Crystal record: NiPtAs2 (P-3m1)

This crystal was modelled from NiPtBi2 (P-3m1; itself a constructed crystal) by replacing Bi by As.

How was it computed?
The geometry is from r2SCAN (our DFT code, 500 eV cutoff) under symmetry constraints. Values from the hybrid HSE06 (our DFT code) and PBEsol (our DFT code) follow a separate relaxation.

Computing times, on virtual CPUs of a shared AMD EPYC server
Method | k-points | One run
r2SCAN (our DFT code) | 11×11×8 | 44 s on 1 CPU
PBEsol (our DFT code) | 11×11×8 | 32 s on 1 CPU
r2SCAN (our DFT code, second run) | 11×11×8 | 28 s on 1 CPU
r2SCAN-L (VASP) | 11×11×8 | not given
HSE06 (our DFT code) | 9×9×7 | 36 s on 4 CPUs
HSEsol (our DFT code) | 9×9×7 | 30 s on 4 CPUs
RPA@r2SCAN (VASP) | n/a | not given
One run is the wall time to compute the 4-atom cell from scratch, at fixed geometry with those k-points, plus any analysis of its bands, orbitals and charges, which differs between methods. The RPA's time for a cell covers about twenty starts of its program, on the primitive cell and several k-meshes, which count as one run.

The properties listed below are for a state with no moment on Ni. HSE06 tends to make a metal's bands too wide and its moments too large, so a GGA is often nearer to measurement. The density of states is a broadened average over interpolated bands, and can be 20% or more from the value at the Fermi level itself.

What does the calculation predict?
Property | r2SCAN | HSE06 | PBEsol
Formation energy (eV/atom) | −0.294 | −0.360 | −0.302
Volume per atom (Å³) | 15.86 | 15.62 | 15.64
Bulk modulus (GPa) | n/a | 155 | 156
Density of states at E_F (states/eV per atom) | 0.53 | 0.35 | 0.54
Shear modulus (GPa) | n/a | 42 | 38
Debye temperature from elasticity (K) | n/a | 264 | 254

It has no band gap in r2SCAN, and the states at the Fermi level are mainly As p and Ni d. It has none in HSE06 or HSEsol either. The machine-learned potential SevenNet-0 disagrees on the shear modulus, giving 15 GPa.

What is known of its stability?
At 0 K, r2SCAN finds no imaginary vibration at the zone centre, though the machine-learned potential SevenNet-0 finds it unstable, with imaginary vibration in a supercell of 32 atoms (down to 27i cm⁻¹). The RPA's numerical error is about 5 meV per atom in a crystal with a clear gap and 15 in one without, or at times three times that, so it doesn't resolve smaller differences. Its formation energies count from magnetic elements whose own energies can be 0.1 to 0.2 eV per atom off. In RPA@r2SCAN (VASP), at the r2SCAN geometry, this crystal's formation energy from the elements is −0.258 eV/atom.

Where are the atoms?
The crystal is trigonal, P-3m1 (No. 164), with a = 3.745 Å, c = 5.225 Å. Its sites are Ni 1a (0, 0, 0); Pt 1b (0, 0, 1/2); As 2d (1/3, 2/3, 0.227).